Relaxed structures from a DFT study of an N dangling bond (backed by three Ga) near the interface of SiO2 on the polar faces of GaN

They can include metastable forms and reference structures, such as a clean host or a free molecule. Learned potentials proposed many of the starting structures, and made any amorphous part.

A reaction's end (Ga79H6N75O73Si33), relaxed in r2SCAN:
266
Lattice="11.4786 0 0 -0.4415 11.4701 0 0.483 -0.349 25.1699" pbc="T T T"
N 2.298 8.854 0.43
N 8.446 7.218 0.511
N 4.586 11.123 0.599
N 9.383 4.204 0.676
N 6.241 4.888 0.729
N 3.195 5.738 0.703
N 0.093 6.499 0.716
N 5.394 8.013 0.678
N 1.872 0.476 0.83
N 10.699 9.572 0.825
N 7.713 10.366 0.841
N 10.317 1.202 0.894
N 7.195 1.939 0.892
N 1.006 3.488 0.855
N 4.103 2.735 0.969
Ga 4.064 9.362 1.222
Ga 3.699 0.898 1.345
Ga 8.015 5.436 1.265
Ga 1.859 7.08 1.275
Ga 10.231 7.755 1.284
Ga 7.184 8.564 1.33
Ga 1.016 10.116 1.313
Ga 6.751 0.129 1.387
Ga 8.983 2.447 1.424
Ga 2.689 3.963 1.434
Ga 11.168 4.695 1.351
Ga 4.989 6.203 1.379
Ga 0.573 1.787 1.472
Ga 5.868 3.192 1.525
Ga 9.452 10.914 1.492
N 1.886 7.054 3.244
N 4.082 9.325 3.216
N 6.743 0.129 3.343
N 3.669 0.897 3.327
N 11.123 4.749 3.336
N 8.044 5.505 3.25
N 4.975 6.265 3.308
N 10.238 7.79 3.253
N 7.177 8.545 3.277
N 1.013 10.076 3.274
N 0.571 1.673 3.423
N 8.946 2.449 3.378
N 5.864 3.198 3.436
N 2.778 3.989 3.388
N 9.406 10.855 3.414
Ga 0.105 6.528 3.912
Ga 8.493 7.267 3.939
Ga 5.402 8.058 3.924
Ga 2.337 8.825 3.928
Ga 10.733 9.556 3.948
Ga 1.898 0.389 3.96
Ga 10.286 1.182 4.019
Ga 7.189 1.91 4.006
Ga 4.076 2.688 4.003
Ga 0.99 3.482 3.964
Ga 9.367 4.251 3.963
Ga 6.306 5.002 3.981
Ga 3.206 5.773 3.951
Ga 7.627 10.325 3.97
Ga 4.533 11.091 3.958
N 1.89 0.383 5.92
N 7.168 1.919 5.944
N 0.99 3.467 5.917
N 9.359 4.249 5.917
N 6.296 5.007 5.928
N 3.222 5.772 5.898
N 0.12 6.531 5.884
N 8.496 7.28 5.901
N 5.418 8.053 5.894
N 2.343 8.832 5.89
N 10.74 9.563 5.901
N 7.628 10.326 5.926
N 4.539 11.092 5.923
N 10.276 1.167 5.971
N 4.074 2.694 5.957
Ga 8.933 2.456 6.539
Ga 2.74 3.996 6.547
Ga 11.143 4.732 6.523
Ga 1.9 7.043 6.508
Ga 10.263 7.796 6.538
Ga 9.408 10.825 6.546
Ga 6.749 0.132 6.567
Ga 3.645 0.895 6.556
Ga 0.589 1.68 6.555
Ga 5.852 3.218 6.556
Ga 8.046 5.511 6.594
Ga 4.976 6.275 6.574
Ga 7.18 8.55 6.571
Ga 4.105 9.314 6.571
Ga 1.009 10.085 6.574
N 1.925 7.046 8.436
N 6.76 0.137 8.527
N 3.64 0.899 8.51
N 0.603 1.667 8.52
N 8.916 2.453 8.469
N 5.841 3.227 8.506
N 2.715 4.01 8.494
N 11.136 4.714 8.473
N 4.985 6.272 8.539
N 10.257 7.797 8.493
N 7.192 8.556 8.538
N 4.123 9.313 8.548
N 9.43 10.809 8.498
N 8.028 5.508 8.559
N 1.012 10.09 8.553
Ga 10.265 1.173 9.015
Ga 0.155 6.519 8.999
Ga 7.161 1.946 9.134
Ga 4.045 2.728 9.062
Ga 9.369 4.219 9.13
Ga 2.331 8.794 9.145
Ga 4.542 11.13 9.127
Ga 1.902 0.396 9.224
Ga 0.973 3.459 9.18
Ga 6.261 4.983 9.241
Ga 3.21 5.77 9.178
Ga 8.507 7.283 9.201
Ga 5.456 8.025 9.209
Ga 10.743 9.542 9.207
Ga 7.67 10.34 9.17
N 10.231 1.182 10.895
N 3.984 2.759 10.95
N 0.223 6.521 10.866
N 7.123 1.953 11.084
N 9.354 4.205 11.072
N 3.225 5.764 11.104
N 2.37 8.797 11.095
N 7.737 10.365 11.12
N 4.533 11.149 11.114
N 0.899 3.43 11.209
N 8.507 7.268 11.181
N 5.483 8.049 11.234
N 1.926 0.404 11.287
N 6.215 4.954 11.257
N 10.79 9.485 11.252
Ga 4.125 9.339 11.486
Ga 11.104 4.841 11.603
Ga 6.797 0.158 11.705
Ga 3.744 1.046 11.736
Ga 0.433 1.574 11.701
Ga 8.92 2.414 11.669
Ga 5.718 3.118 11.726
Ga 10.348 7.595 11.669
Ga 9.536 10.906 11.68
Ga 2.716 3.998 11.795
Ga 8.016 5.448 11.774
Ga 1.892 6.997 11.788
Ga 7.27 8.616 11.892
Ga 1.094 10.033 11.921
Ga 4.912 6.264 11.961
O 10.635 6.04 13.059
O 10.961 0.323 13.189
O 4.886 2.047 13.21
H 2.727 3.94 13.321
H 1.683 6.932 13.298
O 6.65 -0.16 13.449
O 8.941 1.991 13.435
O 8.181 5.314 13.567
O 7.41 8.938 13.687
O 1.477 9.769 13.668
O 4.809 6.36 13.791
Si 9.608 5.579 14.245
Si 9.828 0.928 14.256
Si 7.08 10.358 14.407
Si 4.969 2.426 14.811
O 8.504 11.122 14.757
O 6.07 3.638 14.877
O 3.188 8.082 14.906
Si 2.399 9.494 14.945
O 10.137 4.245 14.965
O 3.552 10.649 14.966
Si 3.949 6.671 15.123
O 3.52 2.915 15.34
O 2.829 5.491 15.342
O 9.639 6.823 15.285
O 10.59 1.679 15.47
O 5.443 1.203 15.746
O 0.987 3.509 15.68
O 6.11 10.239 15.717
Si 10.899 3.205 15.933
Si 2.5 4.022 15.935
O 7.388 5.834 16.047
Si 4.748 11.084 15.978
Si 6.79 4.308 16.169
O 1.549 9.55 16.309
Si 8.536 6.941 16.447
O 4.808 6.786 16.538
O 7.912 3.284 16.71
O 8.197 8.519 16.661
O 10.513 9.868 16.862
O 5.635 4.438 17.307
O 10.363 3.353 17.474
O 2.625 4.095 17.526
Si 0.507 9.586 17.512
Si 9.032 9.647 17.492
O 4.241 10.809 17.491
O 8.124 10.973 17.683
Si 5.287 5.933 17.855
O 9.132 6.476 17.88
Si 8.834 3.2 18.051
O 0.528 8.163 18.314
O 0.93 10.788 18.534
O 6.615 6.426 18.698
O 8.593 1.817 18.835
Si 2.757 4.864 18.919
O 4.072 5.818 18.913
Si 4.894 -0.18 19.021
Si 8.026 0.315 18.995
O 9.38 9.188 19.015
O 6.435 0.275 19.145
O 8.37 4.361 19.095
Si 8.15 5.969 19.071
O 1.47 5.8 19.216
O 4.013 1.161 19.289
Si 1.003 7.301 19.603
O 2.914 3.665 19.979
O 4.043 10.043 20.001
Si 1.207 -0.14 20.061
O 1.649 1.407 20.263
Si 3.132 2.096 20.283
O 2.279 8.05 20.251
O 8.16 11.076 20.343
Si 9.442 10.1 20.363
O 8.616 6.609 20.476
O 10.709 11.093 20.481
O 11.249 7.129 20.668
Si 2.888 9.383 20.943
O 1.705 10.479 21.058
Si 9.785 7.364 21.307
O 9.493 8.948 21.482
O 3.936 2.194 21.684
O 5.349 0.024 22.316
O 3.265 8.938 22.467
Si 4.834 1.458 22.798
O 9.693 6.771 22.851
H 2.137 4.107 23.304
O 5.711 8.953 23.398
O 6.063 2.223 23.542
O 4.899 4.416 23.507
O 11.087 4.573 23.473
O 2.326 5.044 23.483
O 1.202 7.599 23.459
O 1.124 1.135 23.616
O 9.802 2.227 23.589
O 8.377 4.409 23.608
O 6.973 6.559 23.642
O 7.779 -0.248 23.793
O 4.274 6.884 23.763
O 8.301 8.642 23.819
Si 2.314 8.707 23.781
Ga 5.594 10.697 23.78
O 9.907 10.655 23.821
O 3.708 1.02 23.944
Si 8.524 7.062 23.948
O 1.641 10.185 23.872
Si 9.806 3.759 24.032
Ga 6.623 3.973 23.965
Ga 0.606 5.973 23.967
Ga 10.882 0.897 24.099
Si 3.837 5.375 24.136
Si 5.736 7.558 24.082
Si 2.304 0.28 24.242
Si 8.442 10.178 24.242
H 7.647 1.549 25.036
H 11.116 9.351 24.979
H 4.645 2.407 25.124

A reaction's end (Ga79H6N75O73Si33), relaxed in r2SCAN:
266
Lattice="11.4786 0 0 -0.4415 11.4701 0 0.483 -0.349 25.1699" pbc="T T T"
N 2.298 8.859 0.435
N 8.455 7.212 0.51
N 4.59 11.124 0.603
N 9.376 4.192 0.7
N 6.245 4.891 0.745
N 3.217 5.744 0.717
N 0.113 6.491 0.716
N 5.407 8.021 0.687
N 1.883 0.472 0.846
N 1.005 3.479 0.849
N 10.705 9.573 0.826
N 7.717 10.364 0.843
N 10.309 1.198 0.906
N 7.192 1.935 0.897
N 4.105 2.732 0.965
Ga 4.068 9.358 1.218
Ga 8.01 5.442 1.268
Ga 1.875 7.073 1.265
Ga 10.248 7.745 1.255
Ga 7.194 8.558 1.326
Ga 1.024 10.1 1.318
Ga 6.754 0.123 1.386
Ga 3.713 0.893 1.35
Ga 8.972 2.441 1.438
Ga 2.758 4.006 1.437
Ga 11.117 4.75 1.362
Ga 4.993 6.213 1.372
Ga 0.559 1.714 1.501
Ga 5.875 3.196 1.525
Ga 9.45 10.899 1.495
N 1.892 7.054 3.249
N 10.245 7.783 3.244
N 4.086 9.325 3.22
N 6.747 0.128 3.346
N 3.673 0.898 3.331
N 11.141 4.731 3.32
N 8.053 5.503 3.257
N 4.981 6.263 3.313
N 7.184 8.544 3.279
N 1.016 10.078 3.28
N 0.578 1.685 3.421
N 8.946 2.445 3.39
N 5.862 3.198 3.438
N 2.76 3.985 3.37
N 9.412 10.853 3.418
Ga 3.21 5.778 3.948
Ga 0.114 6.53 3.905
Ga 8.501 7.268 3.938
Ga 5.408 8.057 3.923
Ga 2.343 8.823 3.93
Ga 10.737 9.547 3.948
Ga 1.907 0.384 3.966
Ga 10.283 1.177 4.026
Ga 7.185 1.907 4.011
Ga 4.078 2.686 4.003
Ga 0.994 3.482 3.998
Ga 9.37 4.247 3.965
Ga 6.31 5.004 3.982
Ga 7.63 10.322 3.972
Ga 4.538 11.086 3.96
N 1.891 0.383 5.921
N 7.17 1.918 5.947
N 0.993 3.465 5.93
N 9.367 4.247 5.916
N 6.3 5.005 5.929
N 3.224 5.766 5.895
N 0.122 6.525 5.878
N 8.501 7.279 5.902
N 5.421 8.053 5.896
N 2.346 8.831 5.894
N 10.743 9.559 5.902
N 7.631 10.325 5.928
N 4.541 11.092 5.925
N 10.282 1.166 5.973
N 4.073 2.696 5.953
Ga 8.935 2.454 6.541
Ga 11.143 4.734 6.533
Ga 1.902 7.041 6.506
Ga 10.266 7.793 6.538
Ga 9.411 10.821 6.548
Ga 6.751 0.13 6.571
Ga 3.647 0.895 6.558
Ga 0.591 1.674 6.569
Ga 5.854 3.218 6.558
Ga 2.746 3.997 6.558
Ga 8.049 5.511 6.594
Ga 4.979 6.274 6.573
Ga 7.183 8.549 6.572
Ga 4.108 9.313 6.574
Ga 1.012 10.083 6.577
N 1.927 7.043 8.434
N 6.762 0.135 8.529
N 3.641 0.899 8.511
N 0.604 1.666 8.526
N 8.918 2.451 8.469
N 5.841 3.226 8.506
N 2.716 4.008 8.5
N 11.138 4.713 8.477
N 4.986 6.271 8.538
N 10.26 7.796 8.493
N 7.194 8.554 8.539
N 4.125 9.313 8.549
N 9.432 10.808 8.499
N 8.03 5.506 8.559
N 1.014 10.089 8.555
Ga 10.265 1.171 9.02
Ga 0.157 6.519 9.003
Ga 7.162 1.945 9.136
Ga 4.047 2.726 9.068
Ga 9.37 4.218 9.133
Ga 2.333 8.793 9.146
Ga 4.543 11.128 9.13
Ga 1.905 0.394 9.232
Ga 0.974 3.457 9.189
Ga 6.261 4.982 9.242
Ga 3.212 5.77 9.181
Ga 8.509 7.281 9.202
Ga 5.457 8.025 9.21
Ga 10.744 9.54 9.21
Ga 7.671 10.338 9.172
N 10.231 1.181 10.898
N 0.223 6.519 10.868
N 3.985 2.757 10.952
N 7.123 1.953 11.085
N 9.354 4.203 11.073
N 3.224 5.763 11.105
N 2.371 8.796 11.096
N 7.738 10.364 11.121
N 4.533 11.148 11.115
N 0.899 3.428 11.214
N 8.508 7.267 11.181
N 5.483 8.049 11.232
N 1.927 0.404 11.29
N 6.214 4.953 11.255
N 10.789 9.484 11.253
Ga 4.126 9.338 11.489
Ga 11.104 4.84 11.607
Ga 6.798 0.157 11.707
Ga 3.746 1.045 11.745
Ga 0.432 1.571 11.71
Ga 8.92 2.413 11.672
Ga 5.718 3.117 11.73
Ga 10.348 7.593 11.674
Ga 9.536 10.905 11.684
Ga 2.716 3.997 11.798
Ga 8.015 5.446 11.772
Ga 1.892 6.997 11.791
Ga 7.27 8.615 11.893
Ga 1.094 10.032 11.922
Ga 4.912 6.264 11.962
O 10.631 6.04 13.058
O 10.961 0.325 13.191
O 4.883 2.04 13.21
H 2.729 3.937 13.323
H 1.678 6.933 13.299
O 6.649 -0.163 13.449
O 8.937 1.989 13.436
O 8.18 5.306 13.563
O 7.407 8.936 13.687
O 1.47 9.771 13.668
O 4.805 6.369 13.788
Si 9.603 5.578 14.245
Si 9.824 0.927 14.259
Si 7.076 10.355 14.409
Si 4.963 2.424 14.813
O 8.502 11.118 14.755
O 6.063 3.637 14.87
O 3.174 8.082 14.904
Si 2.392 9.498 14.946
O 10.136 4.247 14.965
O 3.551 10.649 14.96
Si 3.938 6.672 15.119
O 3.513 2.913 15.335
O 2.821 5.488 15.325
O 9.628 6.829 15.274
O 10.584 1.679 15.472
O 5.439 1.201 15.747
O 0.982 3.505 15.678
O 6.105 10.238 15.716
Si 10.895 3.206 15.936
Si 2.495 4.023 15.93
O 7.376 5.84 16.032
Si 4.742 11.081 15.98
Si 6.782 4.313 16.161
O 1.543 9.565 16.308
Si 8.525 6.946 16.437
O 4.794 6.787 16.533
O 7.907 3.292 16.702
O 8.191 8.524 16.654
O 10.505 9.876 16.855
O 5.626 4.441 17.297
O 10.354 3.353 17.474
O 2.623 4.107 17.517
Si 0.497 9.593 17.511
Si 9.024 9.653 17.486
O 4.233 10.803 17.489
O 8.111 10.976 17.678
Si 5.274 5.934 17.85
O 9.123 6.473 17.865
Si 8.823 3.203 18.047
O 0.522 8.167 18.303
O 0.915 10.794 18.535
O 6.605 6.431 18.682
O 8.577 1.82 18.827
Si 2.749 4.866 18.919
O 4.064 5.821 18.911
Si 4.877 -0.177 19.02
Si 8.01 0.318 18.99
O 9.377 9.197 19.008
O 6.42 0.277 19.143
O 8.358 4.364 19.088
Si 8.139 5.974 19.058
O 1.46 5.802 19.201
O 3.988 1.159 19.274
Si 0.992 7.301 19.594
O 2.909 3.66 19.963
O 4.028 10.049 20.005
Si 1.196 -0.137 20.064
O 2.269 8.049 20.242
O 1.644 1.405 20.283
Si 3.126 2.1 20.287
O 8.148 11.079 20.336
Si 9.432 10.105 20.359
O 8.601 6.625 20.455
O 10.695 11.103 20.484
O 11.234 7.135 20.651
Si 2.873 9.379 20.941
O 1.684 10.47 21.06
Si 9.772 7.365 21.297
O 9.481 8.952 21.477
O 3.962 2.188 21.665
O 5.353 0.035 22.328
O 3.248 8.935 22.467
Si 4.835 1.473 22.801
O 9.663 6.753 22.82
O 5.733 8.96 23.404
O 4.918 4.468 23.507
O 11.062 4.59 23.539
O 1.124 7.647 23.503
O 6.05 2.235 23.569
O 9.777 2.228 23.616
O 8.364 4.416 23.63
O 2.326 5.042 23.559
O 1.12 1.191 23.726
O 6.974 6.563 23.652
O 7.79 -0.246 23.8
O 4.276 6.91 23.798
O 8.321 8.636 23.828
Si 2.29 8.703 23.776
Ga 5.602 10.7 23.777
O 9.914 10.652 23.823
O 3.701 1.029 23.945
Ga 0.761 5.9 23.924
Si 8.529 7.051 23.938
O 1.637 10.2 23.872
Si 9.791 3.768 24.044
Ga 6.604 4.003 23.965
Ga 10.856 0.894 24.101
Si 3.776 5.382 24.089
Si 5.735 7.56 24.085
Si 8.447 10.171 24.241
Si 2.31 0.28 24.254
H 7.647 1.553 25.041
H 1.497 3.077 24.995
H 11.134 9.345 24.979
H 4.665 2.409 25.12

A reaction's end (Ga79H6N75O73Si33), relaxed in r2SCAN:
266
Lattice="11.4786 0 0 -0.4415 11.4701 0 0.483 -0.349 25.1699" pbc="T T T"
N 2.291 8.875 0.424
N 8.451 7.23 0.515
N 4.582 11.138 0.602
N 9.372 4.213 0.655
N 6.241 4.905 0.72
N 3.186 5.752 0.691
N 0.081 6.505 0.701
N 5.399 8.025 0.682
N 1.874 0.507 0.832
N 10.702 9.591 0.822
N 7.71 10.371 0.837
N 10.308 1.207 0.901
N 7.191 1.951 0.89
N 0.982 3.493 0.873
N 4.099 2.755 0.97
Ga 4.061 9.37 1.215
Ga 8.001 5.459 1.272
Ga 1.869 7.084 1.27
Ga 10.237 7.771 1.273
Ga 7.177 8.571 1.335
Ga 1.02 10.14 1.308
Ga 6.747 0.136 1.386
Ga 3.701 0.918 1.352
Ga 8.975 2.445 1.439
Ga 2.678 3.99 1.407
Ga 11.169 4.714 1.359
Ga 4.964 6.211 1.359
Ga 0.567 1.796 1.489
Ga 5.861 3.21 1.518
Ga 9.446 10.914 1.498
N 8.042 5.515 3.247
N 1.879 7.066 3.241
N 10.236 7.802 3.247
N 4.079 9.335 3.213
N 6.741 0.139 3.342
N 3.667 0.909 3.33
N 11.111 4.764 3.335
N 4.97 6.274 3.299
N 7.175 8.554 3.28
N 1.011 10.092 3.271
N 0.564 1.681 3.433
N 8.942 2.461 3.381
N 5.861 3.211 3.43
N 2.769 4.001 3.378
N 9.401 10.864 3.417
Ga 3.201 5.781 3.943
Ga 0.101 6.543 3.913
Ga 8.493 7.279 3.937
Ga 5.397 8.064 3.918
Ga 2.333 8.836 3.924
Ga 10.733 9.567 3.946
Ga 1.897 0.4 3.964
Ga 10.281 1.189 4.027
Ga 7.18 1.921 4.006
Ga 4.069 2.704 3.997
Ga 0.987 3.495 3.959
Ga 9.361 4.264 3.97
Ga 6.297 5.015 3.976
Ga 7.622 10.334 3.974
Ga 4.53 11.099 3.957
N 1.888 0.391 5.921
N 7.165 1.927 5.942
N 0.986 3.477 5.914
N 9.356 4.257 5.919
N 6.294 5.016 5.924
N 3.219 5.78 5.894
N 0.117 6.54 5.883
N 8.495 7.288 5.899
N 5.415 8.061 5.891
N 2.34 8.841 5.887
N 10.738 9.571 5.899
N 7.625 10.334 5.928
N 4.537 11.1 5.921
N 10.272 1.175 5.974
N 4.071 2.704 5.953
Ga 8.928 2.463 6.542
Ga 2.737 4.005 6.544
Ga 11.14 4.741 6.524
Ga 1.898 7.052 6.505
Ga 10.261 7.804 6.538
Ga 9.405 10.832 6.547
Ga 6.746 0.14 6.567
Ga 3.643 0.905 6.554
Ga 0.587 1.689 6.555
Ga 5.848 3.228 6.554
Ga 8.042 5.52 6.594
Ga 4.972 6.283 6.571
Ga 7.177 8.557 6.569
Ga 4.103 9.322 6.569
Ga 1.008 10.093 6.574
N 1.923 7.052 8.434
N 6.759 0.143 8.525
N 3.639 0.906 8.509
N 0.601 1.674 8.519
N 8.915 2.458 8.469
N 5.84 3.234 8.504
N 2.713 4.016 8.492
N 11.134 4.721 8.473
N 4.984 6.277 8.536
N 10.256 7.803 8.493
N 7.191 8.561 8.536
N 4.121 9.319 8.546
N 9.429 10.815 8.498
N 8.026 5.514 8.558
N 1.011 10.096 8.553
Ga 10.264 1.179 9.015
Ga 0.154 6.525 9
Ga 7.159 1.952 9.134
Ga 4.043 2.734 9.061
Ga 9.368 4.225 9.131
Ga 2.329 8.8 9.144
Ga 4.54 11.135 9.126
Ga 1.901 0.401 9.224
Ga 0.971 3.465 9.18
Ga 6.259 4.989 9.241
Ga 3.208 5.776 9.177
Ga 8.506 7.288 9.2
Ga 5.454 8.031 9.207
Ga 10.742 9.548 9.208
Ga 7.668 10.345 9.168
N 10.231 1.186 10.895
N 3.984 2.763 10.948
N 0.222 6.524 10.868
N 7.123 1.957 11.084
N 9.353 4.208 11.072
N 3.225 5.768 11.103
N 2.37 8.801 11.094
N 7.737 10.368 11.117
N 4.533 11.153 11.111
N 0.899 3.433 11.208
N 8.507 7.27 11.18
N 5.482 8.053 11.232
N 1.926 0.407 11.289
N 6.214 4.958 11.256
N 10.79 9.488 11.252
Ga 4.125 9.343 11.484
Ga 11.104 4.844 11.605
Ga 6.797 0.161 11.704
Ga 3.745 1.049 11.736
Ga 0.433 1.577 11.701
Ga 8.92 2.417 11.669
Ga 5.718 3.121 11.724
Ga 10.347 7.598 11.67
Ga 9.536 10.908 11.679
Ga 2.716 4.002 11.793
Ga 8.015 5.45 11.774
Ga 1.892 7.001 11.788
Ga 7.27 8.619 11.887
Ga 1.094 10.035 11.925
Ga 4.912 6.268 11.961
O 10.635 6.036 13.063
O 10.96 0.321 13.188
O 4.89 2.04 13.206
H 2.729 3.94 13.318
H 1.686 6.933 13.298
O 6.649 -0.167 13.446
O 8.94 1.989 13.434
O 8.182 5.311 13.567
O 7.419 8.936 13.682
O 1.476 9.754 13.671
O 4.815 6.365 13.791
Si 9.607 5.573 14.248
Si 9.827 0.924 14.255
Si 7.081 10.353 14.402
Si 4.969 2.412 14.81
O 8.502 11.12 14.758
O 6.071 3.622 14.885
O 3.186 8.07 14.925
O 10.132 4.238 14.971
Si 2.393 9.481 14.952
O 3.547 10.636 14.971
Si 3.953 6.66 15.127
O 3.516 2.899 15.327
O 2.833 5.479 15.326
O 9.638 6.814 15.292
O 10.591 1.672 15.468
O 5.44 1.187 15.745
O 0.986 3.504 15.679
O 6.111 10.225 15.71
Si 10.899 3.197 15.935
Si 2.502 4.012 15.924
Si 4.749 11.067 15.978
O 7.397 5.806 16.057
Si 6.794 4.282 16.18
O 1.536 9.539 16.312
O 4.812 6.759 16.544
Si 8.537 6.92 16.457
O 7.912 3.252 16.721
O 8.187 8.495 16.672
O 10.498 9.851 16.871
O 5.642 4.414 17.32
O 10.365 3.335 17.479
O 2.644 4.089 17.51
Si 0.496 9.581 17.518
Si 9.019 9.625 17.502
O 4.256 10.783 17.492
O 8.106 10.948 17.697
Si 5.292 5.91 17.865
O 9.138 6.455 17.889
Si 8.837 3.173 18.059
O 0.522 8.166 18.335
O 0.915 10.795 18.527
O 6.622 6.402 18.709
O 8.604 1.791 18.849
Si 2.757 4.847 18.911
O 4.077 5.795 18.923
Si 4.887 -0.19 19.02
Si 8.018 0.294 19.012
O 9.37 9.162 19.024
O 8.378 4.336 19.103
Si 8.158 5.946 19.081
O 6.427 0.274 19.163
O 1.467 5.785 19.185
O 3.985 1.141 19.255
Si 1.012 7.281 19.603
O 2.882 3.639 19.957
O 4.038 10.037 20.006
Si 1.2 -0.16 20.064
O 2.301 8.011 20.245
O 1.656 1.377 20.303
Si 3.136 2.081 20.276
Si 9.44 10.074 20.37
O 8.15 11.043 20.356
O 8.634 6.579 20.488
O 10.697 11.082 20.479
O 11.269 7.087 20.681
Si 2.887 9.355 20.938
O 1.678 10.422 21.043
Si 9.805 7.332 21.32
O 9.518 8.917 21.486
O 3.999 2.194 21.632
O 5.337 0.035 22.346
O 3.265 8.921 22.464
Si 4.852 1.493 22.794
O 9.706 6.726 22.867
H 0.283 3.849 23.117
O 11.12 4.514 23.428
O 5.749 8.962 23.405
O 9.866 2.22 23.541
O 6.093 2.252 23.526
O 4.868 4.435 23.501
O 2.294 5.137 23.469
O 1.085 7.75 23.493
O 1.119 1.179 23.625
O 8.365 4.382 23.575
O 6.995 6.562 23.654
O 7.786 -0.235 23.796
O 4.3 6.898 23.775
O 8.332 8.651 23.803
Si 2.301 8.758 23.777
O 9.911 10.648 23.813
Ga 5.596 10.702 23.788
O 3.709 1.109 23.941
O 1.7 10.262 23.854
Ga 6.574 4.02 23.957
Ga 0.802 6.026 23.97
Si 8.539 7.077 23.954
Ga 10.898 0.867 24.122
Si 9.726 3.703 24.063
Si 3.749 5.39 24.072
Si 5.744 7.56 24.083
Si 2.323 0.349 24.245
Si 8.442 10.183 24.241
H 7.628 1.559 25.034
H 11.121 9.356 24.975
H 4.625 2.424 25.124
